Relaxed structures from a DFT study of these cases:
- a single Mo adatom on Rh(111)
- a 2-atom Mo cluster on Rh(111)
- a 3-atom Mo cluster on Rh(111)
- a 4-atom Mo cluster on Rh(111)
- a 5-atom Mo cluster on Rh(111)
- a 6-atom Mo cluster on Rh(111)

They can include metastable forms and reference structures, such as a clean host or a free molecule. Learned potentials proposed many of the starting structures, and made any amorphous part.

A slab (Mo6Rh64), relaxed in PBEsol with the first 32 atoms held:
70
Lattice="10.692 0 0 5.346 9.2596 0 0 0 25.047" pbc="T T F"
Rh 1.336 0.772 1.996
Rh 4.01 0.772 1.996
Rh 6.682 0.772 1.996
Rh 9.356 0.772 1.996
Rh 2.673 3.087 1.996
Rh 5.346 3.087 1.996
Rh 8.019 3.087 1.996
Rh 10.692 3.087 1.996
Rh 4.01 5.401 1.996
Rh 6.682 5.401 1.996
Rh 9.356 5.401 1.996
Rh 12.028 5.401 1.996
Rh 5.346 7.716 1.996
Rh 8.019 7.716 1.996
Rh 10.692 7.716 1.996
Rh 13.365 7.716 1.996
Rh 2.673 1.543 4.178
Rh 5.346 1.543 4.178
Rh 8.019 1.543 4.178
Rh 10.692 1.543 4.178
Rh 4.01 3.858 4.178
Rh 6.682 3.858 4.178
Rh 9.356 3.858 4.178
Rh 12.028 3.858 4.178
Rh 5.346 6.173 4.178
Rh 8.019 6.173 4.178
Rh 10.692 6.173 4.178
Rh 13.365 6.173 4.178
Rh 6.682 8.488 4.178
Rh 9.356 8.488 4.178
Rh 12.028 8.488 4.178
Rh 14.702 8.488 4.178
Rh 0.002 0.002 6.323
Rh 2.665 0.003 6.348
Rh 1.342 2.32 6.315
Rh 4.011 2.309 6.334
Rh 6.683 2.317 6.309
Rh 9.35 2.317 6.31
Rh 5.352 4.63 6.333
Rh 8.024 4.625 6.349
Rh 10.699 4.637 6.313
Rh 13.361 4.631 6.325
Rh 6.683 6.948 6.339
Rh 12.03 6.941 6.347
Rh 4.022 6.951 6.337
Rh 10.686 9.257 6.338
Rh 13.371 9.254 6.309
Rh 9.36 6.934 6.354
Rh 10.684 3.088 8.447
Rh 6.633 0.732 8.477
Rh 3.999 0.762 8.515
Rh 9.329 0.785 8.497
Rh 2.74 3.115 8.547
Rh 5.331 3.092 8.543
Rh 4.039 5.409 8.493
Rh 6.676 5.426 8.496
Rh 8.022 7.712 8.501
Rh 10.683 7.71 8.519
Rh 13.373 7.657 8.538
Rh 1.349 0.762 8.564
Rh 7.967 3.119 8.564
Rh 9.329 5.413 8.572
Rh 12.093 5.408 8.585
Rh 5.351 7.726 8.581
Mo 12.082 2.531 10.521
Mo 10.896 4.567 10.491
Mo 13.305 9.256 10.536
Mo 10.585 0.26 10.621
Mo 6.815 2.043 10.56
Mo 9.368 2.353 10.585

A slab (Mo6Rh64), relaxed in PBEsol with the first 32 atoms held:
70
Lattice="10.692 0 0 5.346 9.2596 0 0 0 25.047" pbc="T T F"
Rh 1.336 0.772 1.996
Rh 4.01 0.772 1.996
Rh 6.682 0.772 1.996
Rh 9.356 0.772 1.996
Rh 2.673 3.087 1.996
Rh 5.346 3.087 1.996
Rh 8.019 3.087 1.996
Rh 10.692 3.087 1.996
Rh 4.01 5.401 1.996
Rh 6.682 5.401 1.996
Rh 9.356 5.401 1.996
Rh 12.028 5.401 1.996
Rh 5.346 7.716 1.996
Rh 8.019 7.716 1.996
Rh 10.692 7.716 1.996
Rh 13.365 7.716 1.996
Rh 2.673 1.543 4.178
Rh 5.346 1.543 4.178
Rh 8.019 1.543 4.178
Rh 10.692 1.543 4.178
Rh 4.01 3.858 4.178
Rh 6.682 3.858 4.178
Rh 9.356 3.858 4.178
Rh 12.028 3.858 4.178
Rh 5.346 6.173 4.178
Rh 8.019 6.173 4.178
Rh 10.692 6.173 4.178
Rh 13.365 6.173 4.178
Rh 6.682 8.488 4.178
Rh 9.356 8.488 4.178
Rh 12.028 8.488 4.178
Rh 14.702 8.488 4.178
Rh -0.001 0 6.326
Rh 2.681 0.001 6.338
Rh 5.348 0.003 6.303
Rh 1.341 2.321 6.338
Rh 4.019 2.321 6.343
Rh 6.677 2.313 6.338
Rh 9.355 2.308 6.334
Rh 2.676 4.63 6.303
Rh 5.342 4.625 6.337
Rh 8.023 4.631 6.34
Rh 10.697 4.628 6.334
Rh 6.677 6.947 6.333
Rh 9.356 6.949 6.334
Rh 12.033 6.948 6.323
Rh 14.693 6.95 6.326
Rh 13.365 9.25 6.325
Rh 1.351 0.781 8.492
Rh 6.686 0.827 8.498
Rh 9.403 0.8 8.546
Rh 5.357 3.092 8.521
Rh 8.029 3.094 8.498
Rh 10.681 3.071 8.494
Rh 11.995 5.342 8.518
Rh 4.06 5.376 8.494
Rh 6.693 5.406 8.498
Rh 9.36 5.404 8.502
Rh 5.397 7.744 8.544
Rh 8.001 7.715 8.495
Rh 10.623 7.718 8.517
Rh 3.984 0.8 8.587
Rh 2.684 3.054 8.591
Rh 13.353 7.707 8.563
Mo 13.426 4.791 10.487
Mo 10.849 9.234 10.484
Mo 7.982 0.027 10.565
Mo 4.027 6.899 10.564
Mo 11.897 6.874 10.566
Mo 13.216 7.607 12.361

A slab (Mo6Rh64), relaxed in PBEsol with the first 32 atoms held:
70
Lattice="10.692 0 0 5.346 9.2596 0 0 0 25.047" pbc="T T F"
Rh 1.336 0.772 1.996
Rh 4.01 0.772 1.996
Rh 6.682 0.772 1.996
Rh 9.356 0.772 1.996
Rh 2.673 3.087 1.996
Rh 5.346 3.087 1.996
Rh 8.019 3.087 1.996
Rh 10.692 3.087 1.996
Rh 4.01 5.401 1.996
Rh 6.682 5.401 1.996
Rh 9.356 5.401 1.996
Rh 12.028 5.401 1.996
Rh 5.346 7.716 1.996
Rh 8.019 7.716 1.996
Rh 10.692 7.716 1.996
Rh 13.365 7.716 1.996
Rh 2.673 1.543 4.178
Rh 5.346 1.543 4.178
Rh 8.019 1.543 4.178
Rh 10.692 1.543 4.178
Rh 4.01 3.858 4.178
Rh 6.682 3.858 4.178
Rh 9.356 3.858 4.178
Rh 12.028 3.858 4.178
Rh 5.346 6.173 4.178
Rh 8.019 6.173 4.178
Rh 10.692 6.173 4.178
Rh 13.365 6.173 4.178
Rh 6.682 8.488 4.178
Rh 9.356 8.488 4.178
Rh 12.028 8.488 4.178
Rh 14.702 8.488 4.178
Rh 5.339 0.005 6.318
Rh 8.024 0.004 6.313
Rh 4.013 2.317 6.343
Rh 6.679 2.318 6.337
Rh 9.359 2.314 6.341
Rh 12.029 2.321 6.348
Rh 2.676 4.621 6.317
Rh 5.347 4.625 6.337
Rh 8.018 4.629 6.333
Rh 10.695 4.623 6.323
Rh 4.016 6.948 6.314
Rh 6.684 6.948 6.341
Rh 9.352 6.95 6.325
Rh 12.049 6.957 6.3
Rh 8.025 9.256 6.348
Rh 16.033 9.256 6.343
Rh 1.348 0.778 8.495
Rh 6.68 0.812 8.502
Rh 5.351 3.09 8.5
Rh 8.023 3.095 8.498
Rh 10.689 3.079 8.511
Rh 4.043 5.381 8.502
Rh 6.691 5.401 8.498
Rh 11.994 5.434 8.481
Rh 8.009 7.718 8.51
Rh 10.701 7.674 8.49
Rh 13.36 7.711 8.483
Rh 3.998 0.776 8.576
Rh 9.389 0.804 8.562
Rh 2.671 3.072 8.576
Rh 9.335 5.39 8.561
Rh 5.387 7.727 8.568
Mo 13.188 4.991 10.534
Mo 10.947 8.923 10.549
Mo 10.707 6.164 10.615
Mo 14.566 6.89 10.568
Mo 13.271 9.177 10.552
Mo 12.317 7.109 11.921

A slab (Mo6Rh64, net moment 3.5 μB), relaxed in r2SCAN+rVV10 with the first 32 atoms held:
70
Lattice="10.7147 0 0 5.3573 9.2792 0 0 0 25.1" pbc="T T F"
Rh 1.339 0.774 2
Rh 4.019 0.774 2
Rh 6.696 0.774 2
Rh 9.376 0.774 2
Rh 2.679 3.093 2
Rh 5.357 3.093 2
Rh 8.036 3.093 2
Rh 10.715 3.093 2
Rh 4.019 5.412 2
Rh 6.696 5.412 2
Rh 9.376 5.412 2
Rh 12.054 5.412 2
Rh 5.357 7.732 2
Rh 8.036 7.732 2
Rh 10.715 7.732 2
Rh 13.393 7.732 2
Rh 2.679 1.546 4.187
Rh 5.357 1.546 4.187
Rh 8.036 1.546 4.187
Rh 10.715 1.546 4.187
Rh 4.019 3.866 4.187
Rh 6.696 3.866 4.187
Rh 9.376 3.866 4.187
Rh 12.054 3.866 4.187
Rh 5.357 6.186 4.187
Rh 8.036 6.186 4.187
Rh 10.715 6.186 4.187
Rh 13.393 6.186 4.187
Rh 6.696 8.506 4.187
Rh 9.376 8.506 4.187
Rh 12.054 8.506 4.187
Rh 14.733 8.506 4.187
Rh 2.672 0 6.349
Rh 5.353 0.002 6.344
Rh 10.709 0.008 6.335
Rh 6.699 2.318 6.324
Rh 5.362 4.636 6.328
Rh 8.031 4.637 6.336
Rh 6.71 6.95 6.316
Rh 9.375 6.95 6.35
Rh 14.729 6.957 6.327
Rh 13.402 9.277 6.349
Rh 1.337 2.316 6.37
Rh 4.028 2.321 6.357
Rh 9.37 2.308 6.368
Rh 2.683 4.635 6.358
Rh 10.709 4.632 6.361
Rh 12.061 6.957 6.351
Rh 5.359 7.729 8.441
Rh 4.02 0.772 8.529
Rh 2.672 3.082 8.529
Rh 8.081 3.091 8.549
Rh 10.728 3.095 8.54
Rh 6.692 5.425 8.537
Rh 12.04 5.401 8.52
Rh 10.727 7.724 8.52
Rh 6.687 0.719 8.559
Rh 1.377 0.792 8.599
Rh 9.326 0.78 8.633
Rh 5.323 3.079 8.595
Rh 3.972 5.4 8.59
Rh 9.411 5.428 8.584
Rh 13.362 7.738 8.614
Rh 8.114 7.772 8.575
Mo 6.794 2.402 10.498
Mo 6.781 7.16 10.506
Mo 16.01 9.18 10.544
Mo 7.85 4.57 10.65
Mo 5.435 4.653 10.616
Mo 4.124 7.124 10.584

A slab (Mo6Rh64), relaxed in RPBE with the first 32 atoms held:
70
Lattice="10.9002 0 0 5.4501 9.4399 0 0 0 25.5347" pbc="T T F"
Rh 1.362 0.787 2.035
Rh 4.088 0.787 2.035
Rh 6.812 0.787 2.035
Rh 9.538 0.787 2.035
Rh 2.725 3.147 2.035
Rh 5.45 3.147 2.035
Rh 8.175 3.147 2.035
Rh 10.9 3.147 2.035
Rh 4.088 5.506 2.035
Rh 6.812 5.506 2.035
Rh 9.538 5.506 2.035
Rh 12.262 5.506 2.035
Rh 5.45 7.866 2.035
Rh 8.175 7.866 2.035
Rh 10.9 7.866 2.035
Rh 13.625 7.866 2.035
Rh 2.725 1.573 4.259
Rh 5.45 1.573 4.259
Rh 8.175 1.573 4.259
Rh 10.9 1.573 4.259
Rh 4.088 3.933 4.259
Rh 6.812 3.933 4.259
Rh 9.538 3.933 4.259
Rh 12.262 3.933 4.259
Rh 5.45 6.293 4.259
Rh 8.175 6.293 4.259
Rh 10.9 6.293 4.259
Rh 13.625 6.293 4.259
Rh 6.812 8.653 4.259
Rh 9.538 8.653 4.259
Rh 12.262 8.653 4.259
Rh 14.988 8.653 4.259
Rh 5.446 0.003 6.445
Rh 10.895 0.004 6.446
Rh 6.808 2.362 6.439
Rh 5.452 4.716 6.433
Rh 8.17 4.711 6.442
Rh 6.822 7.075 6.424
Rh 14.985 7.08 6.434
Rh 2.718 0.003 6.454
Rh 8.182 0.004 6.451
Rh 9.535 2.345 6.462
Rh 1.363 2.353 6.467
Rh 4.103 2.365 6.466
Rh 2.729 4.714 6.457
Rh 10.893 4.714 6.461
Rh 9.533 7.074 6.45
Rh 12.268 7.078 6.451
Rh 5.444 7.853 8.607
Rh 6.801 0.743 8.698
Rh 1.385 0.793 8.731
Rh 4.087 0.786 8.66
Rh 2.715 3.132 8.658
Rh 8.24 3.129 8.672
Rh 10.919 3.142 8.666
Rh 4.034 5.493 8.721
Rh 6.83 5.517 8.66
Rh 9.579 5.518 8.722
Rh 12.248 5.496 8.653
Rh 8.251 7.908 8.717
Rh 10.907 7.861 8.653
Rh 13.575 7.879 8.74
Rh 9.511 0.775 8.775
Rh 5.411 3.156 8.793
Mo 6.936 2.479 10.669
Mo 6.882 7.236 10.683
Mo 7.983 4.572 10.814
Mo 5.521 4.935 10.775
Mo 14.993 7.278 10.778
Mo 5.36 9.213 10.792

A slab (Mo6Rh64, net moment 3.1 μB), relaxed in r2SCAN+rVV10 with the first 32 atoms held:
70
Lattice="10.7147 0 0 5.3573 9.2792 0 0 0 25.1" pbc="T T F"
Rh 1.339 0.774 2
Rh 4.019 0.774 2
Rh 6.696 0.774 2
Rh 9.376 0.774 2
Rh 2.679 3.093 2
Rh 5.357 3.093 2
Rh 8.036 3.093 2
Rh 10.715 3.093 2
Rh 4.019 5.412 2
Rh 6.696 5.412 2
Rh 9.376 5.412 2
Rh 12.054 5.412 2
Rh 5.357 7.732 2
Rh 8.036 7.732 2
Rh 10.715 7.732 2
Rh 13.393 7.732 2
Rh 2.679 1.546 4.187
Rh 5.357 1.546 4.187
Rh 8.036 1.546 4.187
Rh 10.715 1.546 4.187
Rh 4.019 3.866 4.187
Rh 6.696 3.866 4.187
Rh 9.376 3.866 4.187
Rh 12.054 3.866 4.187
Rh 5.357 6.186 4.187
Rh 8.036 6.186 4.187
Rh 10.715 6.186 4.187
Rh 13.393 6.186 4.187
Rh 6.696 8.506 4.187
Rh 9.376 8.506 4.187
Rh 12.054 8.506 4.187
Rh 14.733 8.506 4.187
Rh 5.35 0.006 6.33
Rh 8.042 0.002 6.328
Rh 2.679 4.63 6.329
Rh 8.036 4.639 6.348
Rh 10.717 4.634 6.338
Rh 4.022 6.964 6.326
Rh 9.372 6.964 6.339
Rh 12.077 6.973 6.316
Rh 4.023 2.323 6.353
Rh 6.693 2.325 6.354
Rh 9.377 2.318 6.357
Rh 12.051 2.327 6.361
Rh 5.36 4.634 6.355
Rh 6.697 6.961 6.358
Rh 8.041 9.273 6.361
Rh 16.066 9.275 6.355
Rh 1.347 0.778 8.521
Rh 6.697 0.818 8.512
Rh 5.36 3.095 8.527
Rh 8.042 3.102 8.526
Rh 10.708 3.081 8.535
Rh 4.056 5.392 8.51
Rh 6.708 5.412 8.526
Rh 12.01 5.445 8.51
Rh 8.022 7.733 8.535
Rh 10.72 7.677 8.511
Rh 13.389 7.729 8.529
Rh 3.995 0.783 8.608
Rh 9.406 0.801 8.589
Rh 2.676 3.068 8.61
Rh 9.354 5.399 8.605
Rh 5.397 7.743 8.589
Mo 13.238 4.922 10.522
Mo 10.888 8.996 10.527
Mo 14.578 6.817 10.599
Mo 13.197 9.213 10.595
Mo 10.75 6.208 10.664
Mo 12.379 7.142 11.942

A slab (Mo6Rh64), relaxed in RPBE with the first 32 atoms held:
70
Lattice="10.9002 0 0 5.4501 9.4399 0 0 0 25.5347" pbc="T T F"
Rh 1.362 0.787 2.035
Rh 4.088 0.787 2.035
Rh 6.812 0.787 2.035
Rh 9.538 0.787 2.035
Rh 2.725 3.147 2.035
Rh 5.45 3.147 2.035
Rh 8.175 3.147 2.035
Rh 10.9 3.147 2.035
Rh 4.088 5.506 2.035
Rh 6.812 5.506 2.035
Rh 9.538 5.506 2.035
Rh 12.262 5.506 2.035
Rh 5.45 7.866 2.035
Rh 8.175 7.866 2.035
Rh 10.9 7.866 2.035
Rh 13.625 7.866 2.035
Rh 2.725 1.573 4.259
Rh 5.45 1.573 4.259
Rh 8.175 1.573 4.259
Rh 10.9 1.573 4.259
Rh 4.088 3.933 4.259
Rh 6.812 3.933 4.259
Rh 9.538 3.933 4.259
Rh 12.262 3.933 4.259
Rh 5.45 6.293 4.259
Rh 8.175 6.293 4.259
Rh 10.9 6.293 4.259
Rh 13.625 6.293 4.259
Rh 6.812 8.653 4.259
Rh 9.538 8.653 4.259
Rh 12.262 8.653 4.259
Rh 14.988 8.653 4.259
Rh 5.443 0.004 6.436
Rh 8.181 0.001 6.433
Rh 2.725 4.712 6.435
Rh 10.904 4.715 6.443
Rh 4.091 7.084 6.433
Rh 9.536 7.086 6.444
Rh 12.288 7.094 6.42
Rh 4.092 2.362 6.459
Rh 6.808 2.361 6.458
Rh 9.54 2.359 6.459
Rh 12.262 2.367 6.464
Rh 5.449 4.715 6.458
Rh 8.175 4.72 6.451
Rh 6.813 7.082 6.458
Rh 8.181 9.435 6.464
Rh 16.345 9.436 6.458
Rh 1.372 0.792 8.656
Rh 6.811 0.829 8.664
Rh 9.566 0.816 8.727
Rh 5.455 3.149 8.66
Rh 10.893 3.133 8.67
Rh 8.182 3.157 8.658
Rh 4.124 5.486 8.666
Rh 6.824 5.508 8.658
Rh 9.52 5.497 8.747
Rh 12.216 5.539 8.652
Rh 10.905 7.812 8.656
Rh 5.488 7.876 8.728
Rh 8.159 7.867 8.669
Rh 13.621 7.863 8.674
Rh 4.068 0.794 8.751
Rh 2.722 3.125 8.751
Mo 13.446 5.047 10.705
Mo 11.107 9.124 10.71
Mo 10.962 6.322 10.85
Mo 14.814 6.946 10.775
Mo 13.432 9.36 10.767
Mo 12.603 7.274 12.144
